Relaxed point defects in HgZn3S4 (Pmn21)

Each is one defect in a periodic cell, named by the atoms that it adds and removes. Nearby atoms may have rearranged, and its site needn't be the most stable one. Unless it was free, the lattice is the bulk crystal's, which may come from another functional.

Li in place of one Zn atom (Hg8LiS32Zn23, charge +1), loosely relaxed in r2SCAN:
64
Lattice="7.7884 6.7392 -6.4004 7.7884 -6.7392 -6.4004 -7.7884 6.7392 -6.4004" pbc="T T T"
S 5.889 4.465 -16.877
S 9.684 4.459 -16.876
Zn 7.788 5.407 -15.977
Hg 3.869 5.706 -15.925
S 2.043 2.263 -13.735
S 5.714 2.307 -13.688
S 9.861 2.306 -13.685
S 7.787 5.41 -13.65
S 2.075 9.053 -13.693
S 3.82 5.622 -13.362
Zn 1.819 4.436 -12.959
Zn 5.804 4.463 -12.85
Zn 9.769 4.462 -12.851
Zn 3.89 7.897 -12.851
Hg 7.787 1.074 -12.813
Zn 3.892 1.205 -12.789
Zn 11.682 1.205 -12.788
Zn 1.955 11.193 -12.799
Hg -0.002 7.894 -12.732
S -1.062 4.179 -10.683
S 1.063 4.191 -10.674
S 5.93 -2.284 -10.494
S 9.642 -2.285 -10.498
S 3.847 1.371 -10.463
S 11.728 1.373 -10.463
S 5.928 4.431 -10.507
S 9.641 4.43 -10.508
S 3.881 8.071 -10.51
S 0.002 0.864 -10.267
S 7.787 1.147 -10.261
S -0.003 7.994 -10.254
Zn 7.787 -1.12 -9.738
Zn -1.813 2.139 -9.631
Zn 1.813 2.147 -9.634
Zn 5.837 2.273 -9.603
Zn 9.738 2.273 -9.602
Zn 7.784 5.545 -9.633
Zn -1.937 9.063 -9.614
Zn 1.934 9.055 -9.611
Hg 3.91 -1.033 -9.525
Li -0.055 5.888 -9.419
Hg 4.244 5.899 -9.411
S 7.788 -1.188 -7.413
S 5.743 -4.478 -7.336
S -2.06 2.293 -7.323
S 2.058 2.293 -7.324
S 5.71 2.314 -7.293
S 7.786 5.385 -7.298
S -0.002 5.435 -7.191
S 3.965 -1.117 -6.962
S -3.881 5.665 -6.991
S 3.877 5.665 -6.99
Zn 5.966 -2.303 -6.568
Hg 7.788 -5.704 -6.409
Hg -0.001 1.084 -6.408
Zn 3.895 1.158 -6.45
Zn -1.915 4.445 -6.422
Zn 1.912 4.444 -6.427
Zn 5.829 4.455 -6.4
S 3.904 1.332 -4.108
S -0.002 1.067 -3.862
Zn -1.923 2.296 -3.263
Zn 1.919 2.297 -3.262
Hg 3.533 -0.841 -3.011

Li in place of one Zn atom (Hg8LiS32Zn23, charge -1), loosely relaxed in r2SCAN:
64
Lattice="7.7884 6.7392 -6.4004 7.7884 -6.7392 -6.4004 -7.7884 6.7392 -6.4004" pbc="T T T"
S 5.937 4.401 -16.911
S 9.614 4.433 -16.885
Hg 3.901 5.643 -15.991
Zn 7.751 5.557 -16.028
S 2.064 2.302 -13.692
S 5.733 2.314 -13.705
S 9.847 2.309 -13.698
S 7.78 5.441 -13.68
S 2.061 9.043 -13.69
S 3.898 5.661 -13.447
Hg 7.783 1.079 -12.794
Zn 3.912 1.174 -12.801
Zn 11.686 1.177 -12.827
Zn 1.948 4.479 -12.821
Zn 5.836 4.473 -12.82
Zn 9.736 4.477 -12.838
Hg -0.012 7.834 -12.78
Zn 3.9 7.914 -12.806
Zn 1.948 11.209 -12.818
Hg 0.01 1.104 -12.709
S 5.941 -2.314 -10.495
S 9.615 -2.305 -10.477
S 3.947 1.309 -10.506
S 11.659 1.298 -10.487
S -1.83 4.417 -10.497
S 1.8 4.445 -10.53
S 5.957 4.436 -10.488
S 9.61 4.429 -10.499
S 3.898 8.024 -10.473
S -0.067 1.038 -10.221
S 7.807 1.07 -10.243
S -0.003 7.821 -10.236
Zn 5.859 2.251 -9.652
Zn 7.77 -1.186 -9.619
Hg 3.879 -1.01 -9.601
Zn -1.948 2.239 -9.632
Li 1.921 2.238 -9.648
Zn 9.724 2.269 -9.625
Hg -3.889 5.618 -9.584
Zn 0.019 5.554 -9.631
Hg 3.819 5.578 -9.601
Zn 7.782 5.571 -9.614
Zn -1.944 8.993 -9.631
Zn 1.949 9.008 -9.635
S 5.733 -4.436 -7.297
S 7.774 -1.298 -7.285
S -2.063 2.3 -7.29
S 2.084 2.318 -7.275
S 5.724 2.297 -7.304
S 0.003 5.431 -7.277
S 7.79 5.444 -7.281
S 3.89 -1.075 -7.039
S -3.899 5.655 -7.041
S 3.895 5.663 -7.039
Zn 5.821 -2.274 -6.43
Hg 0.065 1.132 -6.414
Zn 3.871 1.19 -6.4
Zn 1.962 4.439 -6.413
Zn -1.957 4.463 -6.428
Zn 5.832 4.464 -6.448
S 3.889 1.279 -4.056
S -0.006 1.077 -3.842
Zn -1.943 2.265 -3.23
Zn 1.929 2.263 -3.219

Na in place of one Zn atom (Hg8NaS32Zn23, charge -1), relaxed in r2SCAN:
64
Lattice="7.7884 6.7392 -6.4004 7.7884 -6.7392 -6.4004 -7.7884 6.7392 -6.4004" pbc="T T T"
S 5.905 4.368 -16.926
S 9.606 4.439 -16.885
Zn 7.713 5.497 -16.023
Hg 3.918 5.671 -16.006
S 2.066 2.309 -13.666
S 5.742 2.323 -13.709
S 9.847 2.308 -13.707
S 7.778 5.434 -13.678
S 2.059 9.038 -13.684
S 3.922 5.677 -13.468
Zn 1.959 4.522 -12.867
Hg 7.781 1.09 -12.786
Zn 3.935 1.151 -12.845
Zn 11.686 1.187 -12.83
Zn 5.835 4.476 -12.811
Zn 9.735 4.47 -12.84
Hg -0.015 7.832 -12.773
Zn 3.902 7.918 -12.805
Zn 1.943 11.201 -12.817
Hg 0 1.097 -12.748
S 4.117 1.201 -10.57
S 1.819 4.651 -10.594
S 5.964 -2.323 -10.505
S 11.626 1.315 -10.496
S -1.817 4.412 -10.495
S 5.953 4.434 -10.482
S 9.601 4.428 -10.506
S 3.905 8.058 -10.479
S 9.623 -2.3 -10.439
S -0.228 0.937 -10.277
S 7.836 1.07 -10.244
S -0.021 7.856 -10.235
Na 1.926 2.234 -9.699
Zn 7.771 -1.177 -9.62
Hg 3.887 -1.066 -9.581
Zn -1.995 2.239 -9.632
Zn 5.907 2.251 -9.641
Zn 9.716 2.28 -9.613
Hg -3.889 5.574 -9.587
Zn 0 5.602 -9.623
Hg 3.86 5.628 -9.575
Zn 7.78 5.566 -9.614
Zn -1.965 8.987 -9.624
Zn 1.945 9.013 -9.64
S 5.725 -4.426 -7.307
S 7.76 -1.287 -7.296
S -2.065 2.305 -7.297
S 5.718 2.289 -7.303
S 0.007 5.439 -7.278
S 7.788 5.426 -7.286
S 2.083 2.32 -7.123
S -3.903 5.631 -7.053
S 3.89 -1.081 -7.027
S 3.894 5.67 -7.029
Zn 5.829 4.456 -6.457
Zn 5.825 -2.275 -6.426
Hg 0.032 1.114 -6.405
Zn 3.889 1.173 -6.356
Zn -1.95 4.466 -6.43
Zn 1.959 4.467 -6.368
S 3.886 1.247 -4.021
S -0.006 1.069 -3.824
Zn -1.93 2.271 -3.234
Zn 1.93 2.256 -3.205

Na in place of one Zn atom (Hg8NaS32Zn23, charge +1), loosely relaxed in r2SCAN:
64
Lattice="7.7884 6.7392 -6.4004 7.7884 -6.7392 -6.4004 -7.7884 6.7392 -6.4004" pbc="T T T"
S 5.857 4.537 -16.877
S 9.729 4.52 -16.88
Zn 7.799 5.387 -15.982
Hg 3.845 5.74 -15.89
S 2.042 2.234 -13.729
S 5.723 2.298 -13.709
S 9.866 2.302 -13.702
S 7.787 5.389 -13.657
S 2.105 9.063 -13.707
S 3.812 5.609 -13.341
Zn 1.816 4.407 -12.948
Zn 5.804 4.452 -12.854
Zn 9.774 4.456 -12.859
Zn 3.895 7.887 -12.851
Hg -0.003 1.011 -12.785
Hg 7.798 1.103 -12.784
Zn 3.904 1.197 -12.797
Zn 11.678 1.188 -12.794
Zn 1.969 11.194 -12.799
S -1.085 4.066 -10.761
S 1.039 4.167 -10.687
S 9.669 -2.311 -10.455
S 3.857 1.395 -10.476
S 11.714 1.375 -10.472
S 5.935 4.438 -10.513
S 9.638 4.432 -10.518
S 3.886 8.059 -10.514
S 5.908 -2.301 -10.449
S 0.014 8.277 -10.398
S 0.013 0.846 -10.25
S 7.788 1.145 -10.234
Zn 7.793 -1.142 -9.763
Zn -1.822 2.093 -9.631
Zn 1.815 2.15 -9.645
Zn 5.838 2.289 -9.606
Zn 9.74 2.284 -9.606
Zn 7.787 5.548 -9.634
Zn -1.964 9.139 -9.635
Zn 1.99 9.119 -9.625
Hg 3.929 -0.978 -9.506
Hg 4.234 5.881 -9.413
Na -0.307 6.054 -9.352
S 5.743 -4.522 -7.351
S 7.794 -1.213 -7.427
S -2.052 2.277 -7.323
S 2.062 2.279 -7.328
S 5.692 2.327 -7.304
S 7.796 5.368 -7.304
S 3.972 -1.124 -6.952
S 0.014 5.406 -6.975
S -3.859 5.658 -6.999
S 3.877 5.652 -6.994
Zn 5.962 -2.336 -6.614
Hg 0.008 1.067 -6.418
Hg 7.792 1.128 -6.435
Zn 3.901 1.153 -6.448
Zn -1.936 4.406 -6.371
Zn 1.96 4.401 -6.379
Zn 5.837 4.456 -6.396
S 3.919 1.321 -4.106
S 0.008 1.06 -3.873
Zn -1.918 2.269 -3.266
Zn 1.929 2.27 -3.248
Hg 3.539 -0.864 -3.019

Cu in place of one Hg atom (CuHg7S32Zn24, charge +1, atomic moments summing to 1.6 μB), relaxed in r2SCAN:
64
Lattice="7.7884 6.7392 -6.4004 7.7884 -6.7392 -6.4004 -7.7884 6.7392 -6.4004" pbc="T T T"
S 5.961 4.438 -16.9
S 9.621 4.437 -16.9
Zn 7.792 5.621 -16.067
S 5.679 2.32 -13.691
S 9.899 2.321 -13.691
S 7.789 5.449 -13.726
S 2.037 9.096 -13.692
S 1.883 2.193 -13.639
S 3.855 5.639 -13.443
Hg 7.789 1.116 -12.821
Zn 3.836 1.163 -12.819
Zn 11.742 1.165 -12.818
Zn 1.918 4.414 -12.834
Zn 5.834 4.497 -12.835
Zn 9.744 4.497 -12.836
Hg 0 7.837 -12.791
Zn 3.878 7.921 -12.828
Zn 1.927 11.278 -12.836
S 5.956 -2.328 -10.489
S 9.626 -2.329 -10.489
S 0.001 1.086 -10.464
S 3.898 1.303 -10.487
S 11.683 1.3 -10.485
S -1.825 4.428 -10.497
S 1.831 4.427 -10.497
S 5.972 4.446 -10.491
S 9.611 4.445 -10.491
S 3.904 8.041 -10.483
S 7.791 1.084 -10.259
S 0.001 7.826 -10.238
Zn -1.9 2.242 -9.674
Zn 1.902 2.24 -9.673
Zn 7.791 -1.17 -9.64
Hg 3.9 -1.096 -9.603
Hg 11.683 -1.096 -9.604
Zn 5.854 2.281 -9.635
Zn 9.727 2.28 -9.634
Zn 0.003 5.567 -9.614
Hg 3.891 5.633 -9.605
Zn 7.793 5.594 -9.579
Zn -1.946 9.012 -9.633
Zn 1.949 9.01 -9.633
S 7.789 -1.293 -7.3
S -2.058 2.282 -7.332
S 2.06 2.284 -7.33
S 5.754 2.357 -7.292
S 0 5.439 -7.277
S 5.906 -4.548 -7.241
S 7.79 5.663 -7.233
S -3.883 5.655 -7.053
S 3.887 5.655 -7.051
S 3.938 -1.101 -7.041
Cu 7.789 -5.633 -6.413
Zn 5.871 -2.327 -6.435
Hg 0.002 1.095 -6.401
Zn 3.912 1.183 -6.427
Zn -1.951 4.44 -6.433
Zn 1.953 4.441 -6.433
Zn 5.866 4.538 -6.435
S 3.888 1.302 -4.083
S 0.001 1.084 -3.868
Hg 3.904 -1.105 -3.208
Zn -1.923 2.251 -3.194
Zn 1.924 2.251 -3.192

Cu in place of one Hg atom (CuHg7S32Zn24, charge +3), loosely relaxed in r2SCAN:
64
Lattice="7.7884 6.7392 -6.4004 7.7884 -6.7392 -6.4004 -7.7884 6.7392 -6.4004" pbc="T T T"
S 5.928 4.426 -16.854
S 9.621 4.457 -16.929
Zn 7.791 5.616 -16.096
S 1.705 1.31 -13.825
S 7.774 5.369 -13.753
S 5.588 2.329 -13.659
S 9.864 2.302 -13.686
S 2.015 9.123 -13.684
S 3.9 5.701 -13.424
Zn 9.753 4.467 -12.862
Zn 3.907 0.989 -12.792
Hg 7.74 1.162 -12.812
Zn 11.711 1.204 -12.774
Zn 5.832 4.483 -12.767
Zn 3.884 7.984 -12.808
Zn 2.168 11.273 -12.824
Hg -0.011 7.89 -12.72
Cu -0.241 1.258 -12.58
Zn 1.908 4.989 -12.613
S 3.863 1.295 -10.5
S 11.652 1.308 -10.454
S -1.776 4.422 -10.504
S 9.649 4.434 -10.524
S 3.865 8.072 -10.468
S 9.625 -2.399 -10.418
S 5.975 -2.316 -10.45
S -0.051 1.102 -10.378
S 1.845 4.454 -10.428
S 6.015 4.468 -10.419
S 7.774 1.085 -10.252
S -0.028 7.84 -10.195
Zn 1.891 2.243 -9.672
Zn 5.833 2.275 -9.665
Zn 7.877 5.694 -9.741
Zn 7.807 -1.159 -9.63
Hg 3.903 -1.104 -9.596
Hg 11.63 -1.068 -9.586
Zn -1.966 2.286 -9.636
Zn 9.685 2.288 -9.619
Hg -3.849 5.606 -9.636
Zn -0.009 5.593 -9.554
Hg 3.949 5.694 -9.586
Zn -1.99 8.996 -9.584
Zn 1.915 9.043 -9.617
S 7.779 -1.272 -7.287
S -2.056 2.289 -7.32
S 2.073 2.302 -7.334
S 5.73 2.315 -7.318
S 5.829 -4.501 -7.238
S 0.036 5.47 -7.237
S 3.924 -1.125 -7.06
S -3.664 5.555 -7.083
S 3.818 5.687 -7.032
Hg 0.017 1.021 -6.584
Zn 3.898 1.112 -6.459
Zn 5.857 -2.319 -6.423
Zn -1.801 4.379 -6.369
Zn 1.921 4.438 -6.382
Zn 5.35 4.249 -6.223
S 3.89 1.267 -4.118
S -0.112 1.116 -4.038
Zn 1.851 2.102 -3.376
Zn -1.967 2.276 -3.18
S 0.671 -0.564 -1.006

Cu in place of one Hg atom (CuHg7S32Zn24, charge +2, atomic moments summing to 0.8 μB), loosely relaxed in r2SCAN:
64
Lattice="7.7884 6.7392 -6.4004 7.7884 -6.7392 -6.4004 -7.7884 6.7392 -6.4004" pbc="T T T"
S 5.929 4.42 -16.853
S 9.624 4.444 -16.929
Zn 7.804 5.603 -16.094
S 1.678 1.291 -13.83
S 7.775 5.368 -13.751
S 5.576 2.333 -13.659
S 9.863 2.298 -13.688
S 2.008 9.126 -13.689
S 3.903 5.712 -13.416
Zn 9.753 4.466 -12.864
Zn 3.908 0.99 -12.777
Hg 7.737 1.164 -12.802
Zn 11.716 1.217 -12.777
Zn 5.835 4.488 -12.767
Zn 3.88 8.001 -12.811
Zn 2.189 11.267 -12.814
Hg -0.004 7.889 -12.714
Cu -0.248 1.275 -12.58
Zn 1.91 5.003 -12.614
S 5.969 -2.312 -10.451
S 3.863 1.3 -10.496
S 11.655 1.31 -10.458
S -1.78 4.42 -10.504
S 9.654 4.433 -10.529
S 3.861 8.065 -10.472
S 9.632 -2.392 -10.421
S -0.05 1.086 -10.366
S 1.856 4.455 -10.434
S 6.013 4.464 -10.421
S 7.771 1.086 -10.245
S -0.032 7.832 -10.189
Zn 7.884 5.682 -9.757
Zn 1.889 2.24 -9.674
Zn 5.833 2.273 -9.658
Zn 7.808 -1.166 -9.64
Hg 3.898 -1.106 -9.59
Hg 11.639 -1.065 -9.579
Zn -1.957 2.279 -9.638
Zn 9.691 2.287 -9.628
Hg -3.842 5.593 -9.633
Zn -0.002 5.577 -9.564
Hg 3.952 5.688 -9.582
Zn -1.989 8.992 -9.585
Zn 1.916 9.032 -9.619
S 7.782 -1.276 -7.294
S -2.057 2.297 -7.321
S 2.066 2.305 -7.337
S 5.73 2.305 -7.308
S 5.833 -4.474 -7.248
S 0.047 5.479 -7.243
S 3.918 -1.114 -7.054
S -3.659 5.565 -7.08
S 3.831 5.69 -7.027
Hg 0.005 1.024 -6.581
Zn 3.877 1.123 -6.455
Zn 5.848 -2.299 -6.419
Zn -1.793 4.389 -6.372
Zn 1.922 4.442 -6.387
Zn 5.344 4.238 -6.216
S 3.881 1.266 -4.107
S -0.12 1.11 -4.034
Zn 1.841 2.107 -3.392
Zn -1.975 2.278 -3.19
S 0.684 -0.581 -1.01

Cu in place of one Hg atom (CuHg19S80Zn60, charge -1), relaxed in r2SCAN:
160
Lattice="-15.5769 0 0 -7.7884 -6.7392 12.8008 -7.7884 13.4784 6.4004" pbc="T T T"
S -15.577 1.08 2.346
S -11.684 1.3 2.307
S -3.891 1.3 2.307
S -17.406 4.412 2.3
S -13.747 4.411 2.298
S -9.616 4.429 2.304
S -5.96 4.429 2.303
S -7.787 1.081 2.56
Zn -15.576 -1.098 3.121
Zn -17.453 2.211 3.113
Zn -13.699 2.21 3.113
Zn -7.788 -1.176 3.184
Hg -11.702 -1.095 3.192
Hg -3.876 -1.096 3.192
Zn -9.738 2.259 3.163
Zn -5.836 2.259 3.162
Zn -15.576 5.545 3.161
Hg -11.703 5.614 3.203
Zn -7.788 5.57 3.181
Hg -3.875 5.615 3.203
S -15.576 -1.285 5.48
S -7.788 -1.302 5.523
S -17.633 2.307 5.472
S -13.52 2.306 5.472
S -9.856 2.312 5.505
S -5.72 2.313 5.504
S -15.576 5.444 5.505
S -7.789 5.454 5.519
S -21.313 9.091 5.507
S -17.644 9.055 5.507
S -13.509 9.055 5.506
S -9.84 9.09 5.508
S -19.475 -1.089 5.757
S -11.678 -1.089 5.757
S -19.474 5.668 5.762
S -11.679 5.669 5.762
Zn -17.519 -2.255 6.357
Zn -13.633 -2.255 6.357
Zn -9.742 -2.277 6.385
Zn -5.834 -2.278 6.385
Hg -15.577 1.106 6.402
Hg -7.788 1.106 6.411
Zn -19.455 1.172 6.364
Zn -11.698 1.172 6.364
Zn -17.531 4.466 6.351
Zn -13.621 4.465 6.351
Zn -9.742 4.478 6.367
Zn -5.835 4.478 6.367
Hg -15.577 7.844 6.41
Zn -19.491 7.936 6.375
Zn -11.662 7.936 6.375
Hg -7.788 7.867 6.411
Zn -17.534 11.223 6.375
Zn -13.619 11.222 6.374
Zn -21.482 11.282 6.355
Zn -9.671 11.282 6.357
S -17.406 -2.313 8.699
S -13.746 -2.313 8.698
S -9.621 -2.339 8.72
S -5.955 -2.338 8.719
S -19.468 1.282 8.706
S -11.683 1.282 8.706
S -21.534 4.419 8.707
S -17.412 4.415 8.695
S -13.741 4.413 8.695
S -9.619 4.42 8.707
S -19.475 8.033 8.713
S -11.676 8.032 8.714
S -21.545 11.165 8.703
S -17.408 11.163 8.713
S -13.745 11.162 8.712
S -9.609 11.165 8.704
S -15.576 1.076 8.962
S -7.787 1.068 8.965
S -23.364 7.821 8.968
S -15.576 7.81 8.961
Zn -17.529 -4.474 9.58
Zn -13.621 -4.474 9.58
Zn -15.575 -1.183 9.578
Zn -7.788 -1.2 9.584
Hg -19.478 -1.12 9.622
Hg -11.675 -1.121 9.623
Zn -21.419 2.249 9.569
Zn -9.732 2.249 9.569
Zn -17.521 2.251 9.57
Zn -13.63 2.25 9.57
Zn -15.576 5.545 9.572
Zn -23.365 5.563 9.582
Hg -19.467 5.633 9.619
Hg -11.687 5.632 9.619
Zn -21.424 9.019 9.575
Zn -17.519 8.999 9.571
Zn -13.632 8.998 9.571
Zn -9.726 9.018 9.575
Zn -21.434 -4.492 9.667
Zn -9.715 -4.493 9.668
S -17.674 -4.439 11.912
S -13.48 -4.438 11.912
S -23.365 -1.307 11.91
S -15.576 -1.308 11.913
S -21.302 2.305 11.906
S -17.643 2.304 11.907
S -13.511 2.304 11.907
S -9.851 2.305 11.906
S -23.365 5.444 11.918
S -15.576 5.436 11.905
S -25.432 9.049 11.913
S -21.298 9.05 11.913
S -17.637 9.044 11.904
S -13.516 9.043 11.904
S -21.475 -4.536 11.98
S -9.678 -4.537 11.981
S -19.494 -1.109 12.171
S -11.659 -1.109 12.171
S -19.466 5.654 12.171
S -11.687 5.654 12.171
Cu -23.365 -5.639 12.816
Hg -15.577 -5.612 12.801
Zn -19.563 -5.548 12.762
Zn -11.59 -5.547 12.762
Zn -21.439 -2.363 12.751
Zn -9.713 -2.363 12.752
Zn -17.54 -2.276 12.766
Zn -13.612 -2.275 12.766
Hg -23.365 1.073 12.811
Hg -15.577 1.094 12.816
Zn -19.475 1.155 12.78
Zn -11.678 1.155 12.779
Zn -25.319 4.469 12.774
Zn -21.41 4.469 12.774
Zn -17.519 4.47 12.787
Zn -13.633 4.469 12.787
Hg -15.577 7.838 12.847
Hg -23.365 7.851 12.824
Zn -19.462 7.917 12.8
Zn -11.69 7.916 12.8
S -19.463 1.29 15.116
S -11.687 1.291 15.116
S -25.2 4.427 15.109
S -21.531 4.427 15.109
S -17.391 4.441 15.121
S -13.762 4.441 15.12
S -27.27 8.039 15.131
S -19.457 8.039 15.13
S -23.364 1.078 15.366
S -15.575 1.088 15.367
S -23.364 7.826 15.375
S -15.575 7.823 15.361
Zn -25.31 2.259 15.97
Zn -21.418 2.258 15.969
Zn -17.517 2.281 15.976
Zn -13.633 2.282 15.976
Hg -27.268 5.636 16.036
Zn -23.365 5.565 15.984
Hg -19.463 5.636 16.036
Zn -15.576 5.59 16.075
S -23.365 5.45 18.317
S -15.577 5.645 18.385
S -27.263 5.655 18.574
S -19.467 5.655 18.575

Ag in place of one Zn atom (AgHg8S32Zn23, charge -1), loosely relaxed in r2SCAN:
64
Lattice="7.7884 6.7392 -6.4004 7.7884 -6.7392 -6.4004 -7.7884 6.7392 -6.4004" pbc="T T T"
S 5.917 4.381 -16.916
S 9.616 4.434 -16.887
Zn 7.738 5.522 -16.031
Hg 3.912 5.66 -15.997
S 2.06 2.311 -13.679
S 5.74 2.322 -13.701
S 9.844 2.308 -13.701
S 7.78 5.44 -13.686
S 2.06 9.043 -13.69
S 3.909 5.669 -13.458
Hg -0.005 1.095 -12.756
Hg 7.781 1.084 -12.791
Zn 3.918 1.158 -12.842
Zn 11.684 1.18 -12.834
Zn 1.95 4.503 -12.848
Zn 5.837 4.48 -12.818
Zn 9.731 4.472 -12.839
Hg -0.013 7.836 -12.779
Zn 3.898 7.916 -12.807
Zn 1.948 11.205 -12.818
S 4.043 1.237 -10.557
S 1.822 4.58 -10.565
S 5.962 -2.319 -10.503
S 11.644 1.307 -10.499
S -1.83 4.413 -10.493
S 5.956 4.435 -10.487
S 9.611 4.426 -10.502
S 3.9 8.05 -10.482
S 9.625 -2.304 -10.449
S -0.163 0.975 -10.273
S 7.818 1.074 -10.246
S -0.009 7.846 -10.237
Zn 7.775 -1.176 -9.623
Hg 3.892 -1.054 -9.589
Zn -1.97 2.239 -9.632
Ag 1.919 2.238 -9.636
Zn 5.878 2.254 -9.648
Zn 9.721 2.272 -9.622
Hg -3.89 5.6 -9.586
Zn 0.004 5.582 -9.636
Hg 3.855 5.619 -9.59
Zn 7.784 5.56 -9.611
Zn -1.953 8.989 -9.622
Zn 1.948 9.013 -9.636
S 5.722 -4.424 -7.306
S 7.765 -1.291 -7.298
S -2.066 2.302 -7.294
S 5.721 2.294 -7.304
S 0.007 5.438 -7.289
S 7.788 5.424 -7.287
S 2.072 2.316 -7.134
S -3.896 5.634 -7.05
S 3.888 -1.086 -7.031
S 3.893 5.665 -7.036
Zn 5.825 -2.272 -6.426
Hg 0.025 1.112 -6.377
Zn 3.891 1.17 -6.377
Zn -1.945 4.462 -6.432
Zn 1.957 4.47 -6.38
Zn 5.827 4.459 -6.449
S 3.893 1.263 -4.043
S -0.009 1.069 -3.811
Zn -1.941 2.273 -3.233
Zn 1.935 2.256 -3.211

Ag in place of one Zn atom (AgHg8S32Zn23, charge +1, atomic moments summing to 1.5 μB), relaxed in r2SCAN:
64
Lattice="7.7884 6.7392 -6.4004 7.7884 -6.7392 -6.4004 -7.7884 6.7392 -6.4004" pbc="T T T"
S 5.947 4.411 -16.91
S 9.62 4.445 -16.895
Zn 7.765 5.539 -16.014
S 2.06 2.308 -13.687
S 5.741 2.325 -13.708
S 9.851 2.316 -13.704
S 7.785 5.448 -13.686
S 2.061 9.052 -13.699
S 3.907 5.667 -13.458
Zn 3.917 1.166 -12.864
Zn 1.954 4.496 -12.89
Hg 7.791 1.1 -12.81
Zn 11.678 1.175 -12.829
Zn 5.838 4.482 -12.829
Zn 9.738 4.477 -12.838
Zn 3.891 7.911 -12.823
Zn 1.949 11.211 -12.833
S 4.014 1.259 -10.553
S 1.833 4.533 -10.576
S 5.952 -2.308 -10.502
S 9.616 -2.308 -10.462
S 11.66 1.294 -10.493
S -1.828 4.425 -10.499
S 5.948 4.436 -10.494
S 9.611 4.433 -10.503
S 3.888 8.047 -10.49
S -0.123 1.025 -10.288
S 7.804 1.079 -10.256
S 0.007 7.825 -10.254
Zn 7.779 -1.169 -9.622
Hg 3.896 -1.094 -9.589
Hg 11.685 -1.102 -9.604
Zn -1.982 2.27 -9.627
Ag 1.939 2.255 -9.644
Zn 5.887 2.274 -9.632
Zn 9.724 2.279 -9.63
Zn -0.008 5.574 -9.615
Zn 7.784 5.567 -9.613
Hg 3.892 5.655 -9.589
Zn -1.936 8.994 -9.631
Zn 1.939 9.017 -9.634
S 5.715 -4.423 -7.302
S 7.769 -1.288 -7.297
S -2.066 2.309 -7.295
S 5.711 2.306 -7.302
S 0.006 5.437 -7.286
S 7.787 5.433 -7.287
S 2.063 2.306 -7.158
S -3.895 5.648 -7.051
S 3.889 -1.078 -7.046
S 3.889 5.657 -7.048
Hg 7.775 -5.644 -6.413
Zn 5.825 -2.266 -6.435
Hg -0.005 1.099 -6.373
Hg 7.778 1.104 -6.408
Zn 3.898 1.163 -6.374
Zn -1.953 4.472 -6.439
Zn 1.954 4.478 -6.39
Zn 5.829 4.47 -6.447
S 3.902 1.283 -4.05
S -0.012 1.078 -3.82
Hg 3.889 -1.12 -3.196
Zn -1.944 2.268 -3.229
Zn 1.935 2.256 -3.226

Ag in place of one Zn atom (AgHg8S32Zn23, charge +3), loosely relaxed in r2SCAN:
64
Lattice="7.7884 6.7392 -6.4004 7.7884 -6.7392 -6.4004 -7.7884 6.7392 -6.4004" pbc="T T T"
S 5.962 4.445 -16.9
S 9.671 4.456 -16.941
Zn 7.835 5.448 -15.972
S 9.876 2.304 -13.757
S 2.011 2.324 -13.683
S 5.78 2.295 -13.694
S 7.854 5.367 -13.677
S 2.092 9.027 -13.718
S 3.977 5.671 -13.496
Zn 3.892 1.119 -13.441
Zn 2.019 4.561 -12.957
Zn 11.702 1.194 -12.878
Zn 5.854 4.457 -12.865
Zn 1.983 11.176 -12.877
Hg 7.871 1.085 -12.834
Zn 9.785 4.408 -12.803
Hg 0.081 7.794 -12.787
Zn 3.911 7.902 -12.822
S 11.554 1.269 -10.559
S 1.922 4.898 -10.641
S 5.997 -2.311 -10.536
S 9.651 -2.345 -10.531
S -1.581 4.283 -10.515
S 5.996 4.407 -10.531
S 9.667 4.39 -10.494
S 3.926 8.031 -10.51
S -0.375 0.859 -10.34
S 7.782 1.036 -10.295
S -0.019 7.952 -10.269
Ag 0.755 2.915 -10.161
Zn 7.842 5.566 -9.661
Zn 1.979 9.008 -9.683
Zn 7.827 -1.209 -9.646
Hg 11.694 -1.089 -9.628
Zn -2.173 2.152 -9.594
Zn 9.691 2.226 -9.628
Hg -3.871 5.537 -9.616
Zn 0.024 5.786 -9.597
Zn -1.934 9.072 -9.631
Hg 4.071 5.673 -9.496
Hg 3.934 -1.531 -9.397
Zn 6.261 2.461 -9.434
S 2.686 1.977 -9.13
S 5.743 -4.436 -7.361
S 7.815 -1.288 -7.345
S -2.051 2.315 -7.302
S 0.069 5.425 -7.314
S 7.832 5.377 -7.337
S 2.123 2.248 -7.195
S 5.759 2.295 -7.25
S -3.836 5.608 -7.058
S 3.965 -1.136 -6.964
S 3.97 5.661 -7.023
Hg 7.728 -5.743 -6.49
Zn -1.871 4.471 -6.455
Zn 5.95 -2.329 -6.445
Hg -0.133 0.96 -6.412
Zn 2.036 4.539 -6.437
Zn 5.89 4.467 -6.406
Zn 4.035 1.078 -6.325
S 3.94 1.235 -4.028
S 0.034 1.059 -3.891
Zn -1.899 2.24 -3.289
Zn 1.936 2.253 -3.25
